Relaxed structures: Ho on CdZnTe2(110)

The contact is strained to fit the semiconductor's face, in one or more orientations, and the learned potential PET-MAD chose the terminations. DFT then relaxed each cell, with the semiconductor's middle held.

A periodic cell with two interfaces (Cd11Ho26Te29Zn13), relaxed in r2SCAN:
79
Lattice="0 6.3763 0 -8.9355 0 0 0.9129 -0.1355 42.7855" pbc="T T T"
Zn -4.468 0 1.117
Zn 0 0 1.117
Te -6.702 1.464 1.117
Te -2.234 1.464 1.117
Cd -6.702 3.188 3.351
Cd -2.234 3.188 3.351
Te -4.468 4.912 3.351
Te 0 4.912 3.351
Zn -4.468 0 5.585
Zn 0 0 5.585
Te -6.702 1.464 5.585
Te -2.234 1.464 5.585
Cd -2.236 3.16 7.843
Te -4.484 4.864 7.79
Te 0 4.877 7.785
Cd -6.714 3.124 7.87
Zn -4.475 6.174 10.043
Zn -0.056 6.204 10.021
Te -6.76 1.523 10.22
Te -2.246 1.538 10.182
Te -0.136 4.858 12.344
Ho -4.496 1.648 12.404
Te -4.498 4.802 12.412
Ho -0.069 1.732 12.464
Te -6.71 1.561 14.447
Te -2.284 1.715 14.493
Ho -6.814 4.733 14.45
Ho -2.305 4.915 14.644
Ho 0.028 2.497 16.502
Zn -4.556 4.404 16.512
Cd -0.17 5.5 16.809
Ho -6.306 0.18 17.283
Ho -3.184 1.459 17.485
Ho -2.578 4.598 18.633
Ho -5.878 3.292 18.835
Ho -0.136 0.803 19.324
Ho -5.192 0.191 20.425
Ho 0.364 4.055 20.657
Ho -2.601 2.216 21.016
Ho -2.358 5.444 22.046
Ho -8.022 0.772 22.287
Ho -5.489 3.558 22.257
Ho -0.853 3.148 23.801
Ho -4.254 0.946 23.88
Ho -7.01 5.119 24.807
Ho -1.102 -0.002 25.099
Ho -6.966 1.982 25.2
Ho -3.772 4.269 25.502
Te -2.823 1.738 26.887
Ho -0.337 3.576 27.251
Te -8.203 0.238 27.46
Te -6.054 3.628 27.631
Ho -5.24 0.222 27.925
Zn -2.48 5.523 28.159
Ho -3.531 3.302 29.627
Te -0.45 3.038 30.133
Ho -0.202 6.241 30.351
Zn -3.268 -0.041 30.529
Te -5.734 1.181 30.679
Cd -2.243 1.763 32.245
Te -3.489 4.503 32.621
Cd -6.046 3.293 32.743
Te 0.624 4.861 32.94
Te -5.739 1.388 34.918
Te -1.33 1.364 34.922
Zn -7.972 -0.043 35.008
Zn -3.515 6.259 35.003
Cd -5.789 3.053 37.201
Cd -1.321 3.053 37.201
Te -8.023 4.776 37.201
Te -3.555 4.776 37.201
Te -5.789 1.329 39.435
Te -1.321 1.329 39.435
Zn -8.023 6.241 39.435
Zn -3.555 6.241 39.435
Cd -5.789 3.053 41.669
Cd -1.321 3.053 41.669
Te -8.023 4.776 41.669
Te -3.555 4.776 41.669
